Relaxed structures from a DFT study of an adatom of Pt on free-standing monolayer 2H-MoS2

They can include metastable forms and reference structures, such as a clean host or a free molecule. Learned potentials proposed many of the starting structures, and made any amorphous part.

A slab (Mo36PtS72, charge +2), relaxed in r2SCAN+rVV10:
109
Lattice="19.0338 0 0 -9.5169 16.4837 0 0 0 19" pbc="T T F"
S 6.342 1.835 7.329
S 9.517 1.836 7.312
S 12.693 1.836 7.327
S -1.587 4.578 7.345
S 1.588 4.578 7.345
S 4.761 4.574 7.328
S 7.932 4.579 7.313
S 11.103 4.579 7.313
S 14.274 4.574 7.327
S -3.174 7.326 7.311
S 0.001 7.324 7.313
S 3.175 7.325 7.311
S 6.349 7.323 7.311
S 9.518 7.324 7.312
S 12.687 7.323 7.311
S -4.759 10.071 7.31
S -1.586 10.073 7.302
S 1.587 10.073 7.302
S 4.76 10.071 7.31
S 7.936 10.073 7.325
S 11.099 10.073 7.325
S -6.345 12.82 7.343
S -3.173 12.822 7.312
S 0 12.822 7.302
S 3.174 12.822 7.311
S 6.346 12.82 7.342
S -4.757 15.57 7.344
S -1.585 15.571 7.312
S 1.585 15.57 7.311
S 4.759 15.57 7.343
S 0.001 1.813 7.43
S 3.17 1.83 7.367
S 15.866 1.83 7.365
S 9.518 12.825 7.363
S -7.946 15.578 7.429
S 7.948 15.578 7.428
Mo 6.361 0.001 8.88
Mo 9.518 0.001 8.865
Mo 12.674 0.001 8.878
Mo -1.601 2.777 8.928
Mo 1.602 2.777 8.928
Mo 4.766 2.751 8.897
Mo 7.935 2.75 8.872
Mo 11.1 2.75 8.872
Mo 14.269 2.751 8.896
Mo -3.18 5.508 8.879
Mo 0.001 5.51 8.888
Mo 3.181 5.508 8.88
Mo 6.35 5.497 8.872
Mo 9.518 5.494 8.868
Mo 12.685 5.497 8.871
Mo -4.759 8.241 8.864
Mo -1.586 8.247 8.863
Mo 1.588 8.247 8.863
Mo 4.76 8.241 8.864
Mo 7.932 8.237 8.87
Mo 11.103 8.237 8.87
Mo -6.337 10.975 8.877
Mo -3.168 10.986 8.862
Mo 0.001 10.989 8.856
Mo 3.169 10.986 8.861
Mo 6.339 10.975 8.876
Mo 9.518 10.981 8.893
Mo -7.912 13.708 8.926
Mo -4.744 13.729 8.887
Mo -1.581 13.735 8.863
Mo 1.583 13.735 8.862
Mo 4.746 13.729 8.886
Mo 7.914 13.709 8.925
Mo -6.311 16.482 8.928
Mo 6.313 16.482 8.926
Mo 0.001 0 9
S 6.365 1.834 10.436
S 9.518 1.831 10.426
S 12.67 1.834 10.435
S 4.771 4.595 10.436
S 7.936 4.582 10.426
S 11.099 4.582 10.426
S 14.264 4.595 10.435
S -3.175 7.343 10.424
S 3.177 7.343 10.425
S 6.345 7.327 10.424
S 9.518 7.321 10.424
S 12.69 7.326 10.424
S 0.001 7.351 10.427
S -4.745 10.062 10.424
S -1.581 10.076 10.416
S 1.583 10.076 10.415
S 4.747 10.063 10.423
S 7.924 10.055 10.433
S 11.111 10.055 10.433
S -6.306 12.779 10.448
S -3.151 12.808 10.427
S 0.001 12.816 10.416
S 3.153 12.808 10.426
S 6.308 12.78 10.447
S -1.569 15.562 10.425
S 1.571 15.562 10.425
S 4.705 15.555 10.448
S 3.197 1.845 10.466
S 15.837 1.845 10.465
S 0 1.974 10.518
S -1.602 4.632 10.45
S 1.603 4.632 10.451
S 9.517 12.792 10.462
S -7.807 15.496 10.517
S 7.809 15.496 10.516
S -4.704 15.555 10.45
Pt 0 0 11.698

A slab (Mo36PtS72, charge +2, net moment 2 μB), relaxed in r2SCAN+rVV10:
109
Lattice="19.0338 0 0 -9.5169 16.4837 0 0 0 19" pbc="T T F"
S 6.338 1.834 7.315
S 9.514 1.833 7.297
S 12.687 1.834 7.307
S 15.857 1.832 7.33
S -1.585 4.571 7.327
S 1.588 4.567 7.339
S 4.758 4.572 7.318
S 7.926 4.577 7.299
S 11.097 4.581 7.293
S 14.272 4.577 7.304
S -3.171 7.326 7.294
S 0.006 7.32 7.305
S 3.175 7.321 7.306
S 6.345 7.324 7.302
S 9.515 7.325 7.296
S 12.685 7.325 7.292
S -4.756 10.072 7.293
S -1.582 10.071 7.293
S 1.592 10.073 7.299
S 4.765 10.074 7.306
S 7.933 10.072 7.314
S 11.098 10.074 7.308
S -6.346 12.82 7.322
S -3.172 12.823 7.299
S 0.007 12.821 7.296
S 3.183 12.823 7.31
S 6.36 12.829 7.342
S 9.515 12.821 7.343
S -4.761 15.571 7.328
S -1.586 15.568 7.299
S 1.589 15.57 7.3
S 4.773 15.573 7.336
S 0.005 1.811 7.403
S 3.167 1.829 7.355
S -7.946 15.579 7.396
S 7.953 15.577 7.411
Mo -4.759 8.241 8.847
Mo -3.168 10.987 8.85
Mo 6.359 0 8.868
Mo 9.516 0 8.853
Mo 12.68 0.004 8.867
Mo 15.847 0.029 8.915
Mo 7.934 2.748 8.859
Mo 1.601 2.759 8.927
Mo 4.765 2.751 8.888
Mo 11.097 2.754 8.854
Mo 14.263 2.754 8.873
Mo 17.415 2.756 8.903
Mo -0.001 5.504 8.879
Mo 3.18 5.502 8.875
Mo 6.348 5.496 8.862
Mo 9.513 5.493 8.852
Mo 12.683 5.496 8.85
Mo 15.853 5.506 8.86
Mo -1.584 8.242 8.852
Mo 1.59 8.244 8.859
Mo 4.759 8.24 8.86
Mo 7.934 8.234 8.86
Mo 11.102 8.238 8.853
Mo -6.335 10.975 8.86
Mo 0.002 10.988 8.851
Mo 3.178 10.987 8.86
Mo 6.344 10.981 8.874
Mo 9.516 10.977 8.88
Mo -4.748 13.729 8.872
Mo -1.579 13.734 8.853
Mo 1.588 13.74 8.857
Mo 4.751 13.732 8.884
Mo 7.944 13.715 8.926
Mo 11.113 13.708 8.903
Mo -6.318 16.479 8.916
Mo 0.002 0.002 8.959
S 6.365 1.832 10.426
S 9.518 1.832 10.411
S 12.667 1.839 10.419
S -1.609 4.616 10.432
S 1.598 4.623 10.444
S 4.773 4.592 10.43
S 7.936 4.579 10.414
S 11.098 4.584 10.409
S 14.26 4.596 10.416
S -3.177 7.339 10.41
S -0.001 7.344 10.42
S 3.177 7.339 10.421
S 6.347 7.325 10.417
S 9.521 7.319 10.412
S 12.689 7.325 10.406
S -4.746 10.062 10.409
S -1.584 10.073 10.406
S 1.584 10.076 10.412
S 4.754 10.063 10.421
S 7.929 10.051 10.426
S 11.114 10.054 10.419
S -6.314 12.782 10.432
S -3.155 12.809 10.414
S 0.003 12.817 10.409
S 3.159 12.813 10.424
S 6.323 12.789 10.443
S -4.709 15.554 10.438
S -1.571 15.562 10.415
S 1.575 15.568 10.415
S 4.72 15.571 10.438
S 3.2 1.838 10.459
S 15.825 1.86 10.459
S -0.026 1.969 10.515
S 9.531 12.784 10.458
S -7.815 15.486 10.504
S 7.803 15.509 10.536
Pt 19.026 0.01 11.708

A slab (Mo36PtS72), relaxed in r2SCAN+rVV10:
109
Lattice="19.0338 0 0 -9.5169 16.4837 0 0 0 19" pbc="T T F"
S 6.339 1.833 7.33
S 9.517 1.833 7.319
S 12.696 1.832 7.33
S -1.584 4.569 7.341
S 1.585 4.569 7.341
S 4.757 4.572 7.33
S 7.93 4.578 7.32
S 11.104 4.578 7.32
S 14.278 4.572 7.33
S -3.172 7.323 7.318
S 0 7.319 7.322
S 3.173 7.323 7.319
S 6.347 7.325 7.319
S 9.517 7.327 7.32
S 12.688 7.325 7.319
S -4.76 10.074 7.318
S -1.586 10.072 7.313
S 1.587 10.072 7.314
S 4.761 10.074 7.319
S 7.936 10.078 7.33
S 11.099 10.078 7.33
S -6.352 12.826 7.341
S -3.177 12.823 7.321
S 0.001 12.821 7.313
S 3.178 12.823 7.322
S 6.352 12.826 7.341
S -4.767 15.571 7.341
S -1.588 15.569 7.318
S 1.589 15.569 7.318
S 4.767 15.571 7.341
S 0 1.803 7.417
S 3.166 1.827 7.361
S 15.869 1.827 7.361
S 9.517 12.828 7.361
S -7.954 15.581 7.417
S 7.955 15.581 7.417
Mo 3.194 0.003 8.926
Mo 6.353 -0.001 8.884
Mo 9.517 -0.001 8.873
Mo 12.682 -0.001 8.884
Mo 15.84 0.003 8.926
Mo 4.763 2.749 8.899
Mo 7.933 2.748 8.878
Mo 11.102 2.748 8.878
Mo 14.271 2.749 8.898
Mo 1.6 2.764 8.926
Mo 17.434 2.764 8.926
Mo -3.175 5.501 8.884
Mo 0 5.5 8.892
Mo 3.176 5.501 8.884
Mo 6.346 5.495 8.878
Mo 9.517 5.494 8.875
Mo 12.688 5.495 8.878
Mo -4.758 8.241 8.873
Mo -1.586 8.244 8.872
Mo 1.587 8.244 8.873
Mo 4.759 8.241 8.873
Mo 7.931 8.24 8.878
Mo 11.104 8.24 8.878
Mo -6.34 10.982 8.884
Mo -3.17 10.987 8.872
Mo 0 10.989 8.868
Mo 3.171 10.987 8.873
Mo 6.341 10.983 8.884
Mo 9.517 10.983 8.899
Mo -4.753 13.733 8.892
Mo -1.584 13.735 8.872
Mo 1.584 13.735 8.872
Mo 4.754 13.733 8.892
Mo 7.923 13.716 8.926
Mo 11.111 13.716 8.926
Mo 0 -0.001 8.98
S 6.358 1.831 10.442
S 9.517 1.83 10.431
S 12.677 1.831 10.442
S 4.766 4.589 10.442
S 7.934 4.58 10.432
S 11.101 4.58 10.432
S 14.269 4.589 10.442
S -3.173 7.336 10.432
S 0 7.339 10.434
S 3.174 7.336 10.432
S 6.344 7.326 10.432
S 9.517 7.323 10.432
S 12.691 7.326 10.432
S -4.75 10.067 10.432
S -1.583 10.074 10.427
S 1.584 10.074 10.427
S 4.751 10.067 10.432
S 7.925 10.062 10.442
S 11.109 10.062 10.442
S -3.16 12.813 10.434
S 0 12.817 10.427
S 3.161 12.813 10.434
S -1.576 15.564 10.432
S 1.577 15.564 10.432
S 3.19 1.841 10.472
S 15.845 1.841 10.471
S -1.597 4.613 10.456
S 1.598 4.613 10.456
S -6.32 12.793 10.456
S 6.321 12.793 10.457
S 9.517 12.801 10.472
S -4.722 15.56 10.456
S 4.723 15.56 10.456
S 0 1.98 10.558
S -7.8 15.492 10.557
S 7.801 15.493 10.557
Pt 0.001 -0.001 11.687

A slab (Mo36PtS72, charge +1, net moment 1 μB), relaxed in r2SCAN+rVV10:
109
Lattice="19.0338 0 0 -9.5169 16.4837 0 0 0 19" pbc="T T F"
S 6.343 1.835 7.325
S 9.517 1.835 7.313
S 12.692 1.835 7.325
S -1.587 4.579 7.337
S 1.588 4.58 7.337
S 4.761 4.575 7.325
S 7.932 4.579 7.314
S 11.103 4.579 7.314
S 14.274 4.575 7.325
S -3.174 7.326 7.313
S 0.001 7.325 7.315
S 3.175 7.326 7.313
S 6.348 7.324 7.313
S 9.517 7.325 7.314
S 12.687 7.324 7.313
S -4.759 10.071 7.312
S -1.586 10.073 7.307
S 1.587 10.073 7.307
S 4.76 10.071 7.312
S 7.935 10.073 7.324
S 11.1 10.073 7.324
S -6.344 12.818 7.336
S -3.173 12.821 7.314
S 0 12.821 7.307
S 3.174 12.821 7.314
S 6.345 12.818 7.336
S -4.757 15.569 7.336
S -1.584 15.569 7.312
S 1.585 15.569 7.312
S 4.757 15.569 7.336
S 0.001 1.816 7.412
S 3.171 1.83 7.355
S 15.864 1.83 7.355
S 9.517 12.823 7.354
S -7.944 15.575 7.411
S 7.945 15.575 7.411
Mo 3.203 -0.001 8.918
Mo 6.358 0 8.878
Mo 9.517 0.001 8.868
Mo 12.677 0 8.878
Mo 15.832 -0.001 8.918
Mo 7.934 2.749 8.873
Mo 11.1 2.749 8.873
Mo -1.601 2.774 8.918
Mo 1.602 2.774 8.918
Mo 4.766 2.751 8.893
Mo 14.269 2.751 8.892
Mo -3.178 5.505 8.879
Mo 0.001 5.507 8.886
Mo 3.18 5.505 8.879
Mo 6.349 5.496 8.873
Mo 9.517 5.494 8.871
Mo 12.686 5.496 8.873
Mo -4.759 8.241 8.868
Mo -1.587 8.245 8.867
Mo 1.588 8.245 8.867
Mo 4.76 8.241 8.868
Mo 7.932 8.237 8.873
Mo 11.103 8.237 8.873
Mo -6.338 10.977 8.878
Mo -3.169 10.986 8.867
Mo 0.001 10.989 8.863
Mo 3.17 10.986 8.867
Mo 6.339 10.977 8.878
Mo 9.517 10.981 8.892
Mo -7.915 13.71 8.917
Mo -4.747 13.73 8.885
Mo -1.582 13.735 8.867
Mo 1.583 13.735 8.867
Mo 4.748 13.73 8.885
Mo 7.916 13.71 8.917
Mo 0 0 8.978
S 6.361 1.833 10.436
S 9.517 1.831 10.428
S 12.673 1.833 10.436
S -1.599 4.624 10.449
S 1.6 4.624 10.449
S 4.769 4.592 10.437
S 7.935 4.58 10.429
S 11.1 4.581 10.429
S 14.266 4.592 10.437
S -3.175 7.339 10.428
S 0.001 7.345 10.43
S 3.176 7.339 10.428
S 6.345 7.326 10.428
S 9.517 7.322 10.429
S 12.69 7.326 10.428
S -4.748 10.064 10.428
S -1.583 10.075 10.422
S 1.584 10.075 10.422
S 4.749 10.064 10.428
S 7.925 10.058 10.436
S 11.11 10.058 10.436
S -6.311 12.786 10.448
S -3.156 12.811 10.429
S 0 12.817 10.422
S 3.157 12.811 10.429
S 6.312 12.786 10.448
S -4.712 15.556 10.448
S -1.573 15.563 10.427
S 1.574 15.563 10.428
S 4.713 15.556 10.448
S 3.194 1.843 10.46
S 15.841 1.843 10.46
S 0.001 1.968 10.511
S 9.517 12.796 10.459
S -7.811 15.498 10.512
S 7.812 15.499 10.511
Pt 0.001 -0.001 11.693

A slab (Mo36PtS72, charge +1, net moment 1 μB), relaxed in r2SCAN+rVV10:
109
Lattice="19.0338 0 0 -9.5169 16.4837 0 0 0 19" pbc="T T F"
S 3.186 1.821 7.134
S 6.347 1.826 7.14
S 9.517 1.827 7.138
S 12.687 1.826 7.14
S 15.849 1.821 7.134
S 0 1.852 7.093
S -1.591 4.585 7.109
S 1.592 4.585 7.109
S 4.763 4.572 7.123
S 7.932 4.569 7.124
S 11.103 4.569 7.125
S 14.272 4.572 7.123
S -3.173 7.328 7.114
S 0 7.334 7.111
S 3.173 7.328 7.114
S 6.343 7.319 7.115
S 9.517 7.316 7.114
S 12.691 7.319 7.115
S -4.754 10.074 7.121
S -1.586 10.082 7.123
S 1.587 10.082 7.123
S 4.755 10.074 7.121
S 7.925 10.064 7.113
S 11.109 10.064 7.113
S -6.337 12.819 7.133
S -3.174 12.83 7.14
S 0 12.83 7.138
S 3.175 12.83 7.14
S 6.337 12.819 7.133
S 9.517 12.807 7.109
S -7.906 15.566 7.14
S -1.587 15.571 7.146
S 1.588 15.571 7.146
S 7.907 15.566 7.14
S -4.761 15.577 7.156
S 4.762 15.577 7.156
Mo 0 0.023 8.632
Mo 3.179 0.015 8.722
Mo 6.348 0.002 8.707
Mo 9.517 0.002 8.701
Mo 12.687 0.002 8.707
Mo 15.855 0.015 8.722
Mo 7.932 2.747 8.692
Mo 11.102 2.747 8.692
Mo -1.586 2.757 8.667
Mo 1.587 2.757 8.667
Mo 4.762 2.751 8.692
Mo 14.273 2.751 8.692
Mo -3.174 5.498 8.671
Mo 0 5.499 8.664
Mo 3.174 5.497 8.671
Mo 6.346 5.493 8.677
Mo 9.517 5.49 8.677
Mo 12.688 5.493 8.677
Mo -4.758 8.239 8.673
Mo -1.586 8.244 8.672
Mo 1.587 8.244 8.672
Mo 4.759 8.239 8.673
Mo 7.93 8.233 8.669
Mo 11.104 8.233 8.669
Mo -3.173 10.989 8.684
Mo 0 10.991 8.684
Mo 3.174 10.989 8.684
Mo 6.344 10.981 8.679
Mo 9.517 10.97 8.668
Mo 12.691 10.981 8.679
Mo -4.762 13.737 8.702
Mo -1.586 13.739 8.698
Mo 1.587 13.739 8.698
Mo 4.763 13.737 8.702
Mo 7.944 13.711 8.685
Mo 11.091 13.711 8.685
S 0 1.853 10.21
S 3.168 1.86 10.247
S 15.866 1.86 10.247
S -1.584 4.588 10.223
S 1.585 4.588 10.223
S 4.758 4.591 10.236
S 7.932 4.584 10.239
S 11.103 4.584 10.239
S 14.276 4.591 10.236
S -3.171 7.327 10.228
S 0 7.326 10.225
S 3.172 7.327 10.228
S 6.345 7.324 10.229
S 9.517 7.323 10.228
S 12.689 7.324 10.229
S -4.758 10.064 10.235
S -1.586 10.069 10.236
S 1.587 10.069 10.236
S 4.759 10.064 10.235
S 7.931 10.057 10.227
S 11.104 10.057 10.227
S -6.348 12.801 10.244
S 6.349 12.801 10.244
S 9.517 12.779 10.23
S -7.979 15.535 10.235
S 7.98 15.535 10.235
S 6.347 1.841 10.255
S 9.517 1.837 10.253
S 12.687 1.841 10.255
S -3.172 12.814 10.251
S 0 12.815 10.25
S 3.173 12.814 10.251
S -4.749 15.567 10.263
S -1.581 15.567 10.259
S 1.582 15.567 10.259
S 4.749 15.567 10.263
Pt 9.517 15.622 11.907

A slab (Mo36PtS72, charge +1, net moment 1 μB), relaxed in HSE06:
109
Lattice="18.902 0 0 -9.451 16.3696 0 0 0 19" pbc="T T F"
S 3.146 1.815 7.34
S 6.297 1.821 7.304
S 9.451 1.821 7.291
S 12.606 1.821 7.305
S 15.757 1.815 7.341
S -1.577 4.544 7.319
S 1.577 4.544 7.319
S 4.726 4.542 7.304
S 7.876 4.546 7.291
S 11.027 4.546 7.292
S 14.176 4.541 7.305
S -3.153 7.274 7.292
S 0 7.271 7.295
S 3.153 7.274 7.291
S 6.304 7.273 7.291
S 9.451 7.275 7.292
S 12.599 7.273 7.291
S -4.728 10.002 7.292
S -1.576 10.003 7.286
S 1.576 10.003 7.286
S 4.727 10.002 7.292
S 7.88 10.005 7.305
S 11.022 10.006 7.305
S -6.304 12.731 7.32
S -3.153 12.733 7.295
S 0 12.732 7.286
S 3.153 12.733 7.295
S 6.303 12.731 7.32
S 9.452 12.736 7.341
S -4.727 15.462 7.32
S -1.575 15.462 7.292
S 1.575 15.462 7.292
S 4.727 15.462 7.321
S 0 1.8 7.401
S -7.893 15.469 7.403
S 7.892 15.468 7.403
Mo 9.451 0.001 8.839
Mo 7.879 2.73 8.843
Mo 11.023 2.73 8.843
Mo 6.305 5.457 8.843
Mo 9.451 5.456 8.839
Mo 12.598 5.457 8.843
Mo -4.727 8.184 8.839
Mo -1.576 8.188 8.838
Mo 1.576 8.187 8.838
Mo 4.727 8.184 8.839
Mo 7.877 8.18 8.843
Mo 11.026 8.18 8.844
Mo -3.148 10.91 8.839
Mo 0 10.912 8.833
Mo 3.148 10.91 8.838
Mo -1.572 13.64 8.839
Mo 1.572 13.64 8.839
Mo 3.18 -0.001 8.898
Mo 6.313 0 8.852
Mo 12.589 0 8.852
Mo 15.722 -0.001 8.899
Mo 4.733 2.731 8.866
Mo 14.17 2.732 8.867
Mo -1.59 2.755 8.898
Mo 1.592 2.754 8.897
Mo -3.157 5.467 8.851
Mo 0 5.467 8.859
Mo 3.157 5.467 8.851
Mo -6.295 10.902 8.852
Mo 6.295 10.901 8.852
Mo 9.451 10.905 8.867
Mo -7.86 13.615 8.899
Mo -4.716 13.635 8.86
Mo 4.716 13.635 8.861
Mo 7.861 13.613 8.898
Mo -0.001 0 8.979
S 3.176 1.833 10.431
S 6.319 1.821 10.401
S 9.451 1.819 10.39
S 12.584 1.821 10.401
S 15.728 1.833 10.432
S 7.88 4.549 10.39
S 11.022 4.549 10.39
S -1.589 4.596 10.417
S 1.59 4.595 10.416
S 4.737 4.561 10.401
S 14.166 4.562 10.401
S -3.153 7.289 10.391
S 0 7.294 10.393
S 3.153 7.288 10.391
S 6.301 7.274 10.39
S 9.451 7.27 10.39
S 12.601 7.275 10.39
S -4.715 9.994 10.392
S -1.572 10.005 10.385
S 1.572 10.005 10.385
S 4.715 9.993 10.392
S 7.869 9.986 10.402
S 11.033 9.986 10.402
S -6.266 12.695 10.418
S -3.134 12.722 10.394
S 0 12.727 10.385
S 3.134 12.721 10.394
S 6.266 12.694 10.418
S 9.452 12.702 10.432
S -4.677 15.448 10.418
S 4.676 15.447 10.418
S -1.562 15.455 10.392
S 1.562 15.455 10.392
S 0.001 1.952 10.471
S -7.758 15.391 10.476
S 7.76 15.39 10.473
Pt 18.896 0.004 11.714

A slab (Mo36PtS72), relaxed in HSE06:
109
Lattice="18.902 0 0 -9.451 16.3696 0 0 0 19" pbc="T T F"
S 3.144 1.815 7.35
S 6.295 1.82 7.318
S 9.452 1.82 7.307
S 12.609 1.82 7.318
S 15.76 1.814 7.35
S -1.573 4.536 7.33
S 1.574 4.536 7.331
S 4.724 4.541 7.318
S 7.876 4.546 7.307
S 11.028 4.546 7.307
S 14.179 4.541 7.318
S -3.15 7.273 7.307
S 0 7.268 7.311
S 3.151 7.272 7.307
S 6.302 7.274 7.307
S 9.451 7.276 7.307
S 12.6 7.275 7.307
S -4.727 10.005 7.307
S -1.576 10.003 7.302
S 1.576 10.003 7.302
S 4.728 10.005 7.307
S 7.88 10.008 7.317
S 11.022 10.008 7.318
S -6.309 12.738 7.33
S -3.156 12.735 7.311
S 0.001 12.733 7.303
S 3.156 12.735 7.311
S 6.309 12.738 7.33
S 9.451 12.74 7.349
S -4.735 15.464 7.33
S -1.577 15.461 7.307
S 1.578 15.461 7.307
S 4.736 15.464 7.331
S 0.001 1.785 7.411
S -7.905 15.477 7.41
S 7.905 15.476 7.411
Mo 0 10.913 8.849
Mo 3.172 0.004 8.907
Mo 6.308 -0.001 8.864
Mo 9.452 0 8.853
Mo 12.595 -0.001 8.864
Mo 15.732 0.004 8.907
Mo 1.59 2.744 8.907
Mo 4.731 2.731 8.878
Mo 7.878 2.729 8.857
Mo 11.025 2.729 8.857
Mo 14.172 2.731 8.878
Mo 17.314 2.744 8.907
Mo -3.153 5.463 8.864
Mo 0.001 5.461 8.872
Mo 3.154 5.463 8.864
Mo 6.303 5.457 8.857
Mo 9.452 5.456 8.854
Mo 12.6 5.458 8.857
Mo -4.725 8.185 8.853
Mo -1.575 8.187 8.853
Mo 1.576 8.186 8.853
Mo 4.726 8.184 8.853
Mo 7.876 8.182 8.857
Mo 11.027 8.183 8.857
Mo -6.296 10.907 8.864
Mo -3.148 10.912 8.853
Mo 3.149 10.912 8.853
Mo 6.297 10.907 8.864
Mo 9.451 10.907 8.878
Mo -4.721 13.638 8.872
Mo -1.573 13.64 8.853
Mo 1.574 13.64 8.853
Mo 4.721 13.638 8.873
Mo 7.869 13.621 8.907
Mo 11.034 13.621 8.907
Mo 0 -0.001 8.979
S 3.171 1.83 10.444
S 6.315 1.819 10.413
S 9.452 1.818 10.403
S 12.589 1.819 10.413
S 15.733 1.83 10.444
S 7.879 4.548 10.403
S 11.024 4.548 10.403
S -1.586 4.581 10.429
S 1.587 4.581 10.429
S 4.733 4.558 10.413
S 14.17 4.558 10.413
S -3.151 7.285 10.404
S 0 7.288 10.406
S 3.152 7.285 10.404
S 6.3 7.276 10.403
S 9.451 7.272 10.403
S 12.603 7.276 10.403
S -4.718 9.997 10.404
S -1.572 10.005 10.399
S 1.573 10.005 10.399
S 4.718 9.997 10.404
S 7.87 9.991 10.413
S 11.032 9.992 10.413
S -6.276 12.704 10.429
S -3.139 12.725 10.406
S 0 12.729 10.399
S 3.139 12.725 10.407
S 6.277 12.704 10.429
S 9.452 12.709 10.444
S -4.69 15.453 10.429
S -1.565 15.456 10.404
S 1.567 15.456 10.404
S 4.691 15.453 10.429
S 0 1.968 10.528
S -7.748 15.386 10.526
S 7.747 15.385 10.527
Pt -0.003 0.002 11.698

A slab (Mo36PtS72, charge +2), relaxed in HSE06:
109
Lattice="18.902 0 0 -9.451 16.3696 0 0 0 19" pbc="T T F"
S 6.299 1.823 7.319
S 9.451 1.824 7.302
S 12.603 1.823 7.319
S 4.729 4.543 7.319
S 7.877 4.547 7.303
S 11.025 4.548 7.303
S 14.174 4.543 7.319
S -1.578 4.551 7.338
S 1.579 4.552 7.337
S -3.154 7.277 7.302
S 0 7.276 7.305
S 3.154 7.277 7.302
S 6.305 7.272 7.302
S 9.451 7.273 7.303
S 12.597 7.272 7.302
S -4.726 10 7.303
S -1.576 10.004 7.295
S 1.576 10.003 7.294
S 4.726 10 7.302
S 7.881 10.002 7.318
S 11.022 10.002 7.318
S -6.299 12.727 7.338
S -3.15 12.732 7.305
S 0 12.732 7.295
S 3.15 12.731 7.304
S 6.298 12.726 7.337
S -4.721 15.461 7.338
S -1.572 15.462 7.303
S 1.572 15.462 7.302
S 4.721 15.461 7.338
S 0 1.803 7.434
S 3.148 1.817 7.361
S 15.754 1.817 7.361
S 9.451 12.734 7.361
S -7.89 15.468 7.435
S 7.89 15.468 7.434
Mo -1.577 8.191 8.849
Mo 1.577 8.191 8.849
Mo 4.728 8.184 8.85
Mo -3.146 10.909 8.849
Mo 0 10.913 8.843
Mo 3.146 10.909 8.848
Mo -1.57 13.64 8.849
Mo 1.57 13.639 8.849
Mo 6.32 0.001 8.865
Mo 9.451 0.002 8.85
Mo 12.582 0.001 8.865
Mo 4.734 2.733 8.882
Mo 7.881 2.732 8.856
Mo 11.022 2.732 8.856
Mo 14.168 2.733 8.882
Mo -1.593 2.765 8.918
Mo 1.594 2.766 8.917
Mo -3.161 5.473 8.865
Mo 0 5.477 8.874
Mo 3.161 5.473 8.864
Mo 6.307 5.458 8.856
Mo 9.451 5.456 8.852
Mo 12.596 5.458 8.856
Mo 7.877 8.178 8.856
Mo 11.025 8.178 8.856
Mo 14.175 8.184 8.85
Mo -6.292 10.896 8.865
Mo 6.292 10.895 8.864
Mo 9.451 10.903 8.882
Mo -7.852 13.607 8.917
Mo -4.708 13.631 8.874
Mo 4.708 13.631 8.874
Mo 7.852 13.606 8.917
Mo -6.26 16.365 8.918
Mo 6.261 16.365 8.918
Mo -0.001 0.001 9.023
S 3.182 1.837 10.446
S 6.325 1.822 10.415
S 9.451 1.82 10.403
S 12.577 1.822 10.415
S 15.72 1.837 10.446
S -1.593 4.613 10.43
S 1.594 4.613 10.43
S 4.74 4.566 10.414
S 7.882 4.55 10.404
S 11.02 4.55 10.404
S 14.162 4.566 10.414
S -3.155 7.295 10.404
S 0 7.304 10.407
S 3.155 7.295 10.404
S 6.302 7.275 10.403
S 9.451 7.268 10.404
S 12.6 7.275 10.403
S -4.711 9.99 10.404
S -1.571 10.006 10.396
S 1.571 10.006 10.396
S 4.711 9.99 10.404
S 7.867 9.981 10.414
S 11.035 9.981 10.415
S -6.253 12.683 10.43
S -3.126 12.718 10.407
S 0 12.727 10.396
S 3.126 12.717 10.407
S 6.253 12.683 10.43
S 9.451 12.695 10.446
S -4.66 15.443 10.431
S 4.66 15.443 10.43
S -1.556 15.454 10.404
S 1.556 15.454 10.404
S 0.001 1.965 10.47
S -7.75 15.386 10.474
S 7.751 15.385 10.472
Pt -0.004 0.007 11.706
